Relaxed structures: F-43m ZnTe(111)B on P3121 Se(10-10)

8 cells of ZnTe(111)B on 6 of Se(10-10), with [10-1] along [1-210]; the film is strained by +1.3% and +0.2% in the plane and −0.4% along its normal. The learned potential PET-MAD placed the film on the substrate, for up to three pairs of terminations. DFT then relaxed up to 6 Å on each side of the interface, with the rest of the substrate held and the rest of the film rigid, and the same atoms of each slab alone.

The interface (108 Se, 56 Te and 56 Zn atoms), relaxed in r2SCAN+rVV10:
220
Lattice="8.6239 0 0 0 15.0937 0 0 0 60.48" pbc="T T F"
Se 2.602 4.926 7.773
Se 6.913 4.926 7.773
Se 2.602 9.957 7.773
Se 6.913 9.957 7.773
Se 2.602 14.988 7.773
Se 6.913 14.988 7.773
Se 1.185 1.598 8.553
Se 5.496 1.598 8.553
Se 1.185 6.629 8.553
Se 5.496 6.629 8.553
Se 1.185 11.66 8.553
Se 5.496 11.66 8.553
Se 2.619 3.26 9.468
Se 6.931 3.26 9.468
Se 2.619 8.291 9.468
Se 6.931 8.291 9.468
Se 2.619 13.322 9.468
Se 6.931 13.322 9.468
Se 0.456 5.018 11.653
Se 4.768 5.018 11.653
Se 0.456 10.05 11.653
Se 4.768 10.05 11.653
Se 0.456 15.081 11.653
Se 4.768 15.081 11.653
Se 3.33 1.677 12.498
Se 7.642 1.677 12.498
Se 3.33 6.708 12.498
Se 7.642 6.708 12.498
Se 3.33 11.739 12.498
Se 7.642 11.739 12.498
Se 0.491 3.354 13.348
Se 4.803 3.354 13.348
Se 0.491 8.385 13.348
Se 4.803 8.385 13.348
Se 0.491 13.417 13.348
Se 4.803 13.417 13.348
Se 2.647 0 15.381
Se 6.959 0 15.381
Se 2.647 5.031 15.381
Se 6.959 5.031 15.381
Se 2.647 10.062 15.381
Se 6.959 10.062 15.381
Se 1.174 1.677 16.232
Se 5.486 1.677 16.232
Se 1.174 6.708 16.232
Se 5.486 6.708 16.232
Se 1.174 11.739 16.232
Se 5.486 11.739 16.232
Se 2.647 3.354 17.083
Se 6.959 3.354 17.083
Se 2.647 8.385 17.083
Se 6.959 8.385 17.083
Se 2.647 13.417 17.083
Se 6.959 13.417 17.083
Se 0.491 0 19.115
Se 4.803 0 19.115
Se 0.491 5.031 19.115
Se 4.803 5.031 19.115
Se 0.491 10.062 19.115
Se 4.803 10.062 19.115
Se 3.33 1.677 19.966
Se 7.642 1.677 19.966
Se 3.33 6.708 19.966
Se 7.642 6.708 19.966
Se 3.33 11.739 19.966
Se 7.642 11.739 19.966
Se 0.491 3.354 20.817
Se 4.803 3.354 20.817
Se 0.491 8.385 20.817
Se 4.803 8.385 20.817
Se 0.491 13.417 20.817
Se 4.803 13.417 20.817
Se 2.647 0 22.85
Se 6.959 0 22.85
Se 2.647 5.031 22.85
Se 6.959 5.031 22.85
Se 2.647 10.062 22.85
Se 6.959 10.062 22.85
Se 1.182 1.689 23.696
Se 1.191 6.716 23.685
Se 5.478 6.686 23.7
Se 1.178 11.747 23.701
Se 5.506 1.667 23.753
Se 5.497 11.723 23.764
Se 6.962 8.365 24.505
Se 2.634 3.36 24.562
Se 6.968 3.365 24.559
Se 2.665 8.379 24.556
Se 2.61 13.442 24.572
Se 6.946 13.427 24.575
Se 0.468 4.982 26.582
Se 0.508 10.1 26.574
Se 0.196 0.252 26.706
Se 4.914 9.879 26.853
Se 4.846 14.908 27.08
Se 5.128 4.981 27.19
Se 7.86 6.866 27.331
Se 3.345 6.528 27.394
Se 3.317 11.503 27.363
Se 7.689 11.676 27.508
Se 7.405 1.835 27.765
Se 3.208 1.272 28.056
Se 0.774 8.441 28.271
Se 0.343 13.632 28.365
Se 0.216 3.523 28.594
Se 4.412 8.282 28.587
Se 4.697 13.073 28.645
Zn 6.213 6.063 29.08
Se 4.316 2.963 29.355
Zn 2.618 14.242 29.447
Te 2.068 6.464 31.334
Te 0.007 10.215 31.379
Te 4.278 10.258 31.413
Te 6.404 13.966 31.429
Te 8.56 2.636 31.53
Te 6.42 6.39 31.585
Te 4.26 2.583 31.924
Te 2.107 13.935 31.878
Zn 6.461 9.127 32.345
Zn 0.079 5.144 32.416
Zn 4.117 5.321 32.437
Zn 2.117 8.965 32.369
Zn 8.415 12.564 32.423
Zn 6.542 1.241 32.484
Zn 1.947 1.385 32.55
Zn 4.429 12.625 32.511
Te 2.127 8.917 35.047
Te 6.435 8.91 35.025
Te 6.438 1.367 35.107
Te 4.27 5.143 35.072
Te 8.589 5.142 35.063
Te 4.282 12.694 35.125
Te 8.579 12.698 35.073
Te 2.117 1.38 35.152
Zn 4.277 0.104 35.942
Zn 8.589 0.104 35.942
Zn 2.121 3.877 35.942
Zn 6.433 3.877 35.942
Zn 4.277 7.651 35.942
Zn 8.589 7.651 35.942
Zn 2.121 11.424 35.942
Zn 6.433 11.424 35.942
Te 4.278 0.111 38.579
Te 8.59 0.111 38.579
Te 2.122 3.885 38.579
Te 6.434 3.885 38.579
Te 4.278 7.658 38.579
Te 8.59 7.658 38.579
Te 2.122 11.431 38.579
Te 6.434 11.431 38.579
Zn 4.277 2.619 39.443
Zn 8.589 2.619 39.443
Zn 2.121 6.393 39.443
Zn 6.433 6.393 39.443
Zn 4.277 10.166 39.443
Zn 8.589 10.166 39.443
Zn 2.121 13.94 39.443
Zn 6.433 13.94 39.443
Te 4.278 2.627 42.08
Te 8.59 2.627 42.08
Te 2.122 6.4 42.08
Te 6.434 6.4 42.08
Te 4.278 10.174 42.08
Te 8.59 10.174 42.08
Te 2.122 13.947 42.08
Te 6.434 13.947 42.08
Zn 2.121 1.362 42.943
Zn 6.433 1.362 42.943
Zn 4.277 5.135 42.943
Zn 8.589 5.135 42.943
Zn 2.121 8.909 42.943
Zn 6.433 8.909 42.943
Zn 4.277 12.682 42.943
Zn 8.589 12.682 42.943
Te 2.122 1.369 45.581
Te 6.434 1.369 45.581
Te 4.278 5.142 45.581
Te 8.59 5.142 45.581
Te 2.122 8.916 45.581
Te 6.434 8.916 45.581
Te 4.278 12.689 45.581
Te 8.59 12.689 45.581
Zn 4.277 0.104 46.444
Zn 8.589 0.104 46.444
Zn 2.121 3.877 46.444
Zn 6.433 3.877 46.444
Zn 4.277 7.651 46.444
Zn 8.589 7.651 46.444
Zn 2.121 11.424 46.444
Zn 6.433 11.424 46.444
Te 4.275 0.088 49.092
Te 8.586 0.081 49.072
Te 2.123 3.864 49.073
Te 6.424 3.865 49.073
Te 4.274 7.627 49.072
Te 8.587 7.635 49.092
Te 2.112 11.412 49.073
Te 6.435 11.41 49.073
Zn 8.585 2.592 49.899
Zn 4.273 10.139 49.899
Zn 4.273 2.602 49.984
Zn 2.124 6.361 49.979
Zn 6.423 6.364 49.98
Zn 8.585 10.148 49.984
Zn 2.111 13.91 49.98
Zn 6.436 13.908 49.979
Te 8.575 2.586 52.579
Te 4.263 2.806 52.638
Te 2.304 6.249 52.629
Te 6.219 6.249 52.631
Te 4.263 10.133 52.579
Te 8.575 10.353 52.638
Te 1.907 13.796 52.631
Te 6.616 13.796 52.629
Zn 2.264 1.228 52.654
Zn 6.258 1.229 52.655
Zn 8.573 5.276 52.66
Zn 1.947 8.776 52.655
Zn 6.576 8.774 52.654
Zn 4.261 12.822 52.66

The strained slab of F-43m ZnTe(111)B alone (56 Te and 56 Zn atoms), relaxed in r2SCAN+rVV10:
112
Lattice="8.6239 0 0 0 15.0937 0 0 0 34.56" pbc="T T F"
Zn 4.274 0.124 6.547
Zn 4.275 7.672 6.551
Te 8.587 2.581 6.665
Te 8.588 10.126 6.665
Te 4.275 2.657 6.77
Te 2.079 6.356 6.801
Te 6.47 6.356 6.802
Te 4.275 10.206 6.772
Te 2.078 13.903 6.802
Te 6.471 13.903 6.803
Zn 2.019 1.429 7.801
Zn 6.53 1.43 7.801
Zn 2.02 8.976 7.801
Zn 6.531 8.977 7.801
Zn 8.589 4.852 7.871
Zn 4.275 5.194 7.873
Zn 8.589 12.396 7.871
Zn 4.274 12.743 7.874
Te 2.12 1.336 10.438
Te 6.436 1.336 10.439
Te 2.12 8.883 10.439
Te 6.436 8.883 10.439
Te 4.278 5.1 10.472
Te 8.59 5.111 10.454
Te 4.278 12.647 10.473
Te 8.59 12.658 10.454
Zn 4.279 0.067 11.303
Zn 8.59 0.067 11.303
Zn 2.123 3.84 11.303
Zn 6.434 3.84 11.303
Zn 4.279 7.614 11.303
Zn 8.59 7.614 11.303
Zn 2.123 11.387 11.303
Zn 6.434 11.387 11.303
Te 4.28 0.074 13.941
Te 8.592 0.074 13.941
Te 2.124 3.848 13.941
Te 6.436 3.848 13.941
Te 4.28 7.621 13.941
Te 8.592 7.621 13.941
Te 2.124 11.394 13.941
Te 6.436 11.394 13.941
Zn 4.279 2.583 14.804
Zn 8.59 2.583 14.804
Zn 2.123 6.356 14.804
Zn 6.434 6.356 14.804
Zn 4.279 10.129 14.804
Zn 8.59 10.129 14.804
Zn 2.123 13.903 14.804
Zn 6.434 13.903 14.804
Te 4.28 2.59 17.441
Te 8.592 2.59 17.441
Te 2.124 6.363 17.441
Te 6.436 6.363 17.441
Te 4.28 10.137 17.441
Te 8.592 10.137 17.441
Te 2.124 13.91 17.441
Te 6.436 13.91 17.441
Zn 2.123 1.325 18.305
Zn 6.434 1.325 18.305
Zn 4.279 5.098 18.305
Zn 8.59 5.098 18.305
Zn 2.123 8.872 18.305
Zn 6.434 8.872 18.305
Zn 4.279 12.645 18.305
Zn 8.59 12.645 18.305
Te 2.124 1.332 20.942
Te 6.436 1.332 20.942
Te 4.28 5.105 20.942
Te 8.592 5.105 20.942
Te 2.124 8.879 20.942
Te 6.436 8.879 20.942
Te 4.28 12.652 20.942
Te 8.592 12.652 20.942
Zn 4.279 0.067 21.805
Zn 8.59 0.067 21.805
Zn 2.123 3.84 21.805
Zn 6.434 3.84 21.805
Zn 4.279 7.614 21.805
Zn 8.59 7.614 21.805
Zn 2.123 11.387 21.805
Zn 6.434 11.387 21.805
Te 8.587 0.044 24.433
Te 2.124 3.827 24.434
Te 6.425 3.828 24.435
Te 4.275 7.59 24.433
Te 2.114 11.375 24.435
Te 6.436 11.373 24.434
Te 4.276 0.051 24.453
Te 8.588 7.598 24.453
Zn 4.275 2.565 25.345
Zn 8.587 2.555 25.26
Zn 2.126 6.324 25.34
Zn 6.425 6.327 25.342
Zn 4.275 10.102 25.26
Zn 8.587 10.111 25.345
Zn 2.113 13.873 25.342
Zn 6.438 13.871 25.34
Te 8.577 2.55 27.94
Te 4.265 10.096 27.94
Zn 2.266 1.191 28.016
Zn 6.26 1.192 28.016
Te 4.265 2.769 27.999
Zn 8.574 5.239 28.021
Te 2.305 6.212 27.991
Te 6.221 6.212 27.993
Zn 1.948 8.739 28.016
Zn 6.578 8.738 28.016
Te 8.577 10.316 27.999
Zn 4.262 12.786 28.021
Te 1.909 13.759 27.993
Te 6.617 13.759 27.991

The interface (108 Se, 56 Te and 56 Zn atoms), relaxed in r2SCAN+rVV10:
220
Lattice="8.6239 0 0 0 15.0937 0 0 0 64" pbc="T T F"
Se 2.602 4.926 7.68
Se 6.913 4.926 7.68
Se 2.602 9.957 7.68
Se 6.913 9.957 7.68
Se 2.602 14.988 7.68
Se 6.913 14.988 7.68
Se 1.185 1.598 8.459
Se 5.496 1.598 8.459
Se 1.185 6.629 8.459
Se 5.496 6.629 8.459
Se 1.185 11.66 8.459
Se 5.496 11.66 8.459
Se 2.619 3.26 9.375
Se 6.931 3.26 9.375
Se 2.619 8.291 9.375
Se 6.931 8.291 9.375
Se 2.619 13.322 9.375
Se 6.931 13.322 9.375
Se 0.456 5.018 11.559
Se 4.768 5.018 11.559
Se 0.456 10.05 11.559
Se 4.768 10.05 11.559
Se 0.456 15.081 11.559
Se 4.768 15.081 11.559
Se 3.33 1.677 12.404
Se 7.642 1.677 12.404
Se 3.33 6.708 12.404
Se 7.642 6.708 12.404
Se 3.33 11.739 12.404
Se 7.642 11.739 12.404
Se 0.491 3.354 13.255
Se 4.803 3.354 13.255
Se 0.491 8.385 13.255
Se 4.803 8.385 13.255
Se 0.491 13.417 13.255
Se 4.803 13.417 13.255
Se 2.647 0 15.287
Se 6.959 0 15.287
Se 2.647 5.031 15.287
Se 6.959 5.031 15.287
Se 2.647 10.062 15.287
Se 6.959 10.062 15.287
Se 1.174 1.677 16.138
Se 5.486 1.677 16.138
Se 1.174 6.708 16.138
Se 5.486 6.708 16.138
Se 1.174 11.739 16.138
Se 5.486 11.739 16.138
Se 2.647 3.354 16.989
Se 6.959 3.354 16.989
Se 2.647 8.385 16.989
Se 6.959 8.385 16.989
Se 2.647 13.417 16.989
Se 6.959 13.417 16.989
Se 0.491 0 19.022
Se 4.803 0 19.022
Se 0.491 5.031 19.022
Se 4.803 5.031 19.022
Se 0.491 10.062 19.022
Se 4.803 10.062 19.022
Se 3.33 1.677 19.873
Se 7.642 1.677 19.873
Se 3.33 6.708 19.873
Se 7.642 6.708 19.873
Se 3.33 11.739 19.873
Se 7.642 11.739 19.873
Se 0.491 3.354 20.723
Se 4.803 3.354 20.723
Se 0.491 8.385 20.723
Se 4.803 8.385 20.723
Se 0.491 13.417 20.723
Se 4.803 13.417 20.723
Se 2.647 0 22.756
Se 6.959 0 22.756
Se 2.647 5.031 22.756
Se 6.959 5.031 22.756
Se 2.647 10.062 22.756
Se 6.959 10.062 22.756
Se 1.183 1.692 23.595
Se 5.492 1.681 23.62
Se 1.168 6.709 23.617
Se 5.496 6.701 23.642
Se 1.16 11.752 23.553
Se 5.49 11.726 23.651
Se 2.637 3.372 24.468
Se 6.944 3.372 24.472
Se 2.618 8.396 24.474
Se 6.969 8.388 24.46
Se 2.606 13.421 24.462
Se 6.951 13.426 24.475
Se 0.474 10.193 26.372
Se 4.702 0.041 26.55
Se 0.37 0.115 26.496
Se 0.465 5.104 26.599
Se 4.845 10.024 26.715
Se 4.756 5.046 26.799
Se 3.19 1.679 27.395
Se 3.339 11.727 27.408
Se 7.673 11.825 27.401
Se 7.537 1.743 27.459
Se 7.66 6.83 27.466
Se 3.315 6.758 27.643
Se 0.467 8.589 28.129
Se 0.495 13.531 28.174
Se 4.716 13.471 28.248
Se 0.371 3.432 28.278
Se 4.603 3.306 28.403
Se 4.744 8.449 28.494
Te 4.166 0.603 31.316
Te 6.401 4.465 31.345
Te 6.221 11.939 31.312
Te 2.031 11.957 31.304
Te 1.976 4.489 31.363
Te 8.446 8.077 31.479
Zn 8.44 12.588 32.449
Zn 4.136 13.224 32.38
Zn 2.54 2.233 32.467
Zn 5.796 2.225 32.471
Zn 4.196 5.097 32.498
Zn 8.493 5.626 32.501
Zn 1.486 9.745 32.497
Zn 6.78 9.735 32.507
Te 1.98 1.895 35.019
Te 6.321 1.897 35.028
Te 4.156 5.695 35.048
Te 2.011 9.45 35.05
Te 4.14 13.229 35.024
Te 8.45 13.239 35.006
Te 8.465 5.665 35.108
Te 6.279 9.448 35.061
Zn 4.148 3.163 35.905
Zn 8.464 3.176 35.904
Zn 1.981 6.937 35.899
Zn 6.325 6.935 35.903
Zn 8.458 10.724 35.905
Zn 4.143 10.759 35.9
Zn 2.006 14.475 35.886
Zn 6.275 14.475 35.887
Te 4.148 3.181 38.539
Te 8.46 3.181 38.539
Te 1.992 6.954 38.539
Te 6.304 6.954 38.539
Te 4.148 10.727 38.539
Te 8.46 10.727 38.539
Te 1.992 14.501 38.539
Te 6.304 14.501 38.539
Zn 4.147 0.672 39.403
Zn 8.459 0.672 39.403
Zn 1.991 4.446 39.403
Zn 6.303 4.446 39.403
Zn 4.147 8.219 39.403
Zn 8.459 8.219 39.403
Zn 1.991 11.992 39.403
Zn 6.303 11.992 39.403
Te 4.148 0.665 42.04
Te 8.46 0.665 42.04
Te 1.992 4.438 42.04
Te 6.304 4.438 42.04
Te 4.148 8.212 42.04
Te 8.46 8.212 42.04
Te 1.992 11.985 42.04
Te 6.304 11.985 42.04
Zn 1.991 1.93 42.904
Zn 6.303 1.93 42.904
Zn 4.147 5.704 42.904
Zn 8.459 5.704 42.904
Zn 1.991 9.477 42.904
Zn 6.303 9.477 42.904
Zn 4.147 13.25 42.904
Zn 8.459 13.25 42.904
Te 1.992 1.923 45.541
Te 6.304 1.923 45.541
Te 4.148 5.696 45.541
Te 8.46 5.696 45.541
Te 1.992 9.47 45.541
Te 6.304 9.47 45.541
Te 4.148 13.243 45.541
Te 8.46 13.243 45.541
Zn 4.147 3.188 46.404
Zn 8.459 3.188 46.404
Zn 1.991 6.961 46.404
Zn 6.303 6.961 46.404
Zn 4.147 10.735 46.404
Zn 8.459 10.735 46.404
Zn 1.991 14.508 46.404
Zn 6.303 14.508 46.404
Te 4.148 3.181 49.042
Te 8.46 3.181 49.042
Te 1.992 6.954 49.042
Te 6.304 6.954 49.042
Te 4.148 10.727 49.042
Te 8.46 10.727 49.042
Te 1.992 14.501 49.042
Te 6.304 14.501 49.042
Zn 4.152 0.677 49.848
Zn 8.464 8.224 49.848
Zn 8.452 0.68 49.889
Zn 1.994 4.447 49.856
Zn 6.305 4.443 49.856
Zn 4.14 8.227 49.889
Zn 1.993 11.99 49.856
Zn 6.306 11.994 49.856
Te 4.278 0.745 52.517
Te 6.316 4.326 52.532
Te 8.59 8.292 52.517
Te 2.004 11.873 52.532
Te 8.33 0.758 52.613
Te 2.005 4.446 52.597
Te 4.018 8.305 52.613
Te 6.317 11.992 52.597
Zn 2.006 1.846 52.821
Zn 4.241 5.764 52.816
Zn 8.389 5.772 52.756
Zn 6.318 9.393 52.821
Zn 4.077 13.319 52.756
Zn 8.553 13.311 52.816
Zn 6.278 1.971 53.986
Zn 1.966 9.517 53.986
Te 5.766 2.219 56.325
Te 1.454 9.766 56.325

The strained slab of F-43m ZnTe(111)B alone (56 Te and 56 Zn atoms), relaxed in r2SCAN+rVV10:
112
Lattice="8.6239 0 0 0 15.0937 0 0 0 38.4" pbc="T T F"
Te 4.155 0.574 6.718
Te 1.942 4.433 6.712
Te 6.37 4.432 6.712
Te 8.467 8.121 6.718
Te 2.058 11.979 6.712
Te 6.254 11.98 6.712
Zn 8.467 5.672 7.8
Zn 4.156 13.219 7.8
Zn 2.513 2.198 7.852
Zn 5.797 2.198 7.852
Zn 4.156 5.06 7.853
Zn 1.485 9.745 7.852
Zn 6.825 9.745 7.852
Zn 8.468 12.607 7.854
Te 1.979 1.892 10.404
Te 6.322 1.892 10.406
Te 4.151 5.689 10.402
Te 8.463 5.674 10.426
Te 2.01 9.439 10.406
Te 6.291 9.439 10.404
Te 4.151 13.221 10.427
Te 8.463 13.236 10.403
Zn 4.15 3.165 11.275
Zn 8.462 3.192 11.266
Zn 1.975 6.928 11.265
Zn 6.327 6.928 11.265
Zn 4.15 10.738 11.266
Zn 8.462 10.712 11.275
Zn 2.015 14.474 11.265
Zn 6.287 14.475 11.265
Te 4.147 3.172 13.907
Te 8.459 3.172 13.907
Te 1.991 6.945 13.907
Te 6.303 6.945 13.907
Te 4.147 10.719 13.907
Te 8.459 10.719 13.907
Te 1.991 14.492 13.907
Te 6.303 14.492 13.907
Zn 4.146 0.663 14.771
Zn 8.458 0.663 14.771
Zn 1.99 4.437 14.771
Zn 6.302 4.437 14.771
Zn 4.146 8.21 14.771
Zn 8.458 8.21 14.771
Zn 1.99 11.984 14.771
Zn 6.302 11.984 14.771
Te 4.147 0.656 17.408
Te 8.459 0.656 17.408
Te 1.991 4.429 17.408
Te 6.303 4.429 17.408
Te 4.147 8.203 17.408
Te 8.459 8.203 17.408
Te 1.991 11.976 17.408
Te 6.303 11.976 17.408
Zn 1.99 1.921 18.271
Zn 6.302 1.921 18.271
Zn 4.146 5.695 18.271
Zn 8.458 5.695 18.271
Zn 1.99 9.468 18.271
Zn 6.302 9.468 18.271
Zn 4.146 13.241 18.271
Zn 8.458 13.241 18.271
Te 1.991 1.914 20.909
Te 6.303 1.914 20.909
Te 4.147 5.687 20.909
Te 8.459 5.687 20.909
Te 1.991 9.461 20.909
Te 6.303 9.461 20.909
Te 4.147 13.234 20.909
Te 8.459 13.234 20.909
Zn 4.146 3.179 21.772
Zn 8.458 3.179 21.772
Zn 1.99 6.952 21.772
Zn 6.302 6.952 21.772
Zn 4.146 10.726 21.772
Zn 8.458 10.726 21.772
Zn 1.99 14.499 21.772
Zn 6.302 14.499 21.772
Te 4.147 3.172 24.409
Te 8.459 3.172 24.409
Te 1.991 6.945 24.409
Te 6.303 6.945 24.409
Te 4.147 10.719 24.409
Te 8.459 10.719 24.409
Te 1.991 14.492 24.409
Te 6.303 14.492 24.409
Zn 4.151 0.668 25.216
Zn 1.993 4.438 25.224
Zn 6.304 4.434 25.224
Zn 8.463 8.215 25.216
Zn 1.992 11.981 25.224
Zn 6.305 11.985 25.224
Zn 8.451 0.671 25.257
Zn 4.139 8.218 25.257
Te 4.277 0.736 27.885
Te 6.315 4.317 27.9
Te 8.589 8.283 27.885
Te 2.003 11.864 27.9
Te 8.329 0.749 27.98
Te 2.004 4.437 27.965
Te 4.017 8.296 27.98
Te 6.316 11.983 27.965
Zn 8.388 5.763 28.123
Zn 4.076 13.31 28.123
Zn 2.005 1.837 28.189
Zn 4.24 5.755 28.184
Zn 6.317 9.384 28.189
Zn 8.552 13.302 28.184
Zn 6.277 1.962 29.354
Zn 1.965 9.508 29.354
Te 5.765 2.21 31.693
Te 1.453 9.757 31.693
